Relaxed structures: I4/mmm In(101) on P6/mmm FeSn(0001)

7 cells of In(101) on 3 of FeSn(0001), with [12-1] along [1-100]; the film is strained by +4.7% and +4.1% in the plane and −7.4% along its normal. The learned potential PET-MAD placed the film on the substrate, for up to three pairs of terminations. DFT then relaxed up to 6 Å on each side of the interface, with the rest of the substrate held and the rest of the film rigid, and the same atoms of each slab alone.

The interface (Fe27In35Sn27), relaxed in r2SCAN+rVV10:
89
Lattice="0 9.1627 0 -7.9351 -4.5813 0 0 0 38.4" pbc="T T F"
Sn -5.29 -3.054 7.286
Sn -2.645 -1.527 7.286
Sn -2.645 1.527 7.286
Sn -5.29 3.054 7.286
Sn 0 3.054 7.286
Sn 0 6.109 7.286
Fe -6.613 -2.291 9.526
Fe -3.968 -2.291 9.526
Sn -5.29 0 9.526
Fe -2.645 0 9.526
Sn 0 0 9.526
Fe -6.613 2.291 9.526
Fe -3.968 2.291 9.526
Fe -1.322 2.291 9.526
Fe -5.29 4.581 9.526
Sn -2.645 4.581 9.526
Fe 0 4.581 9.526
Fe -1.322 6.872 9.526
Sn -5.29 -3.054 11.766
Sn -2.645 -1.527 11.766
Sn -2.645 1.527 11.766
Sn -5.29 3.054 11.766
Sn 0 3.054 11.766
Sn 0 6.109 11.766
Fe -6.613 -2.291 14.006
Fe -3.968 -2.291 14.006
Sn -5.29 0 14.006
Fe -2.645 0 14.006
Sn 0 0 14.006
Fe -6.613 2.291 14.006
Fe -3.968 2.291 14.006
Fe -1.322 2.291 14.006
Fe -5.29 4.581 14.006
Sn -2.645 4.581 14.006
Fe 0 4.581 14.006
Fe -1.322 6.872 14.006
Sn -7.933 -1.528 16.246
Sn -2.651 -1.526 16.243
Sn -7.93 1.527 16.244
Sn -2.644 1.532 16.244
Sn -5.294 3.051 16.248
Sn -5.288 6.108 16.248
Fe -6.61 -2.295 18.474
Fe -3.968 -2.292 18.481
Fe -2.645 0.009 18.465
Fe -6.619 2.294 18.484
Fe -3.964 2.296 18.471
Fe -1.319 2.296 18.486
Fe -5.29 4.578 18.48
Sn -2.648 4.585 18.548
Fe -0.001 4.582 18.474
Fe -1.327 6.876 18.472
Sn -7.933 -4.579 18.557
Sn -5.29 0.002 18.638
In -5.288 -3.027 20.776
In -2.61 -1.5 20.756
In -2.619 1.522 20.777
In -5.284 3.01 20.766
In -0.021 3.08 20.772
In -0.059 6.106 20.779
In -5.326 -0.021 22.305
In -0.929 -0.127 23.19
In -1.683 4.654 23.224
In -5.219 4.572 23.399
In -7.226 -2.178 23.563
In -3.37 1.995 23.637
In -7.087 2.064 23.636
In -3.403 7.176 23.635
In -7.572 -4.213 26.176
In -6.439 -0.941 26.176
In -3.038 -0.287 26.176
In -5.305 2.331 26.176
In -1.905 2.986 26.176
In -4.172 5.604 26.176
In -0.771 6.258 26.176
In -6.074 -2.925 28.643
In -4.94 0.347 28.643
In -1.54 1.002 28.643
In -7.207 2.965 28.643
In -3.807 3.619 28.643
In -0.406 4.274 28.643
In -2.673 6.892 28.643
In -4.575 -1.626 31.236
In -6.842 0.992 31.236
In -3.441 1.647 31.236
In -0.04 2.301 31.236
In -5.708 4.265 31.236
In -2.308 4.919 31.236
In -1.174 8.192 31.236

The strained slab of I4/mmm In(101) alone (In35), relaxed in r2SCAN+rVV10:
35
Lattice="0 9.1627 0 -7.9351 -4.5813 0 0 0 24" pbc="T T F"
In -5.827 -2.634 6.915
In -4.693 0.638 6.915
In -1.292 1.293 6.915
In -6.96 3.256 6.915
In -3.56 3.91 6.915
In -0.159 4.565 6.915
In -2.426 7.183 6.915
In -7.886 -2.02 9.478
In -4.486 -1.366 9.478
In -6.753 1.252 9.478
In -3.352 1.907 9.478
In -5.619 4.525 9.478
In -2.219 5.179 9.478
In -1.085 8.452 9.478
In -7.539 -4.038 11.998
In -6.405 -0.765 11.998
In -3.005 -0.111 11.998
In -5.272 2.507 11.998
In -1.871 3.162 11.998
In -4.138 5.779 11.998
In -0.737 6.434 11.998
In -6.04 -2.75 14.466
In -4.907 0.523 14.466
In -1.506 1.177 14.466
In -7.174 3.141 14.466
In -3.773 3.795 14.466
In -0.372 4.45 14.466
In -2.64 7.068 14.466
In -4.541 -1.45 17.059
In -6.809 1.168 17.059
In -3.408 1.823 17.059
In -0.007 2.477 17.059
In -5.675 4.44 17.059
In -2.274 5.095 17.059
In -1.141 8.367 17.059

The interface (Fe27In35Sn27), relaxed in r2SCAN+rVV10:
89
Lattice="0 9.1627 0 -7.9351 -4.5813 0 0 0 38.4" pbc="T T F"
Sn -2.645 -1.527 6.571
Sn -5.29 3.054 6.571
Sn 0 3.054 6.571
Fe -6.613 -2.291 8.811
Fe -3.968 -2.291 8.811
Sn -5.29 0 8.811
Fe -2.645 0 8.811
Sn 0 0 8.811
Fe -6.613 2.291 8.811
Fe -3.968 2.291 8.811
Fe -1.322 2.291 8.811
Fe -5.29 4.581 8.811
Sn -2.645 4.581 8.811
Fe 0 4.581 8.811
Fe -1.322 6.872 8.811
Sn -5.29 -3.054 11.051
Sn -2.645 -1.527 11.051
Sn -2.645 1.527 11.051
Sn -5.29 3.054 11.051
Sn 0 3.054 11.051
Sn 0 6.109 11.051
Fe -6.613 -2.291 13.291
Fe -3.968 -2.291 13.291
Sn -5.29 0 13.291
Fe -2.645 0 13.291
Sn 0 0 13.291
Fe -6.613 2.291 13.291
Fe -3.968 2.291 13.291
Fe -1.322 2.291 13.291
Fe -5.29 4.581 13.291
Sn -2.645 4.581 13.291
Fe 0 4.581 13.291
Fe -1.322 6.872 13.291
Sn -7.931 -1.535 15.534
Sn -2.643 -1.525 15.529
Sn -2.641 1.531 15.524
Sn -5.287 3.055 15.531
Sn -5.287 6.108 15.528
Sn 0.001 6.108 15.528
Sn -7.934 -4.575 17.807
Fe -6.603 -2.295 17.773
Sn -5.289 0.004 17.799
Fe -2.646 0.017 17.761
Fe -6.618 2.298 17.762
Fe -3.961 2.289 17.757
Fe -1.338 2.284 17.773
Fe -5.285 4.583 17.77
Sn -2.64 4.582 17.799
Fe -0.004 4.576 17.759
Fe -3.966 6.87 17.764
Fe -1.323 6.875 17.76
Sn -5.287 -3.049 20.031
In -2.665 -1.447 20.047
Sn -7.915 1.494 20
In -7.898 -1.514 20.073
Sn -2.678 1.521 20.076
In -5.242 3.05 20.088
In -7.267 4.511 21.884
In -5.688 0.758 22.025
In -1.441 6.451 22.497
In -4.307 -1.88 22.676
In -1.137 2.38 22.66
In -3.337 0.841 23.989
In -2.982 4.39 24.037
In -5.62 3.051 24.173
In -7.58 0.161 24.328
In -6.461 -2.87 24.387
In -0.854 8.465 24.478
In -2.695 -1.513 26.787
In -6.096 -0.858 26.787
In -0.427 1.105 26.787
In -3.828 1.76 26.787
In -7.229 2.414 26.787
In -1.561 4.377 26.787
In -4.962 5.032 26.787
In -4.56 -2.167 29.255
In -2.292 0.451 29.255
In -5.693 1.106 29.255
In -0.025 3.069 29.255
In -3.426 3.724 29.255
In -6.827 4.378 29.255
In -1.159 6.342 29.255
In -6.435 -2.815 31.848
In -4.168 -0.197 31.848
In -7.568 0.458 31.848
In -1.9 2.421 31.848
In -5.301 3.075 31.848
In -3.034 5.693 31.848
In -0.767 8.311 31.848
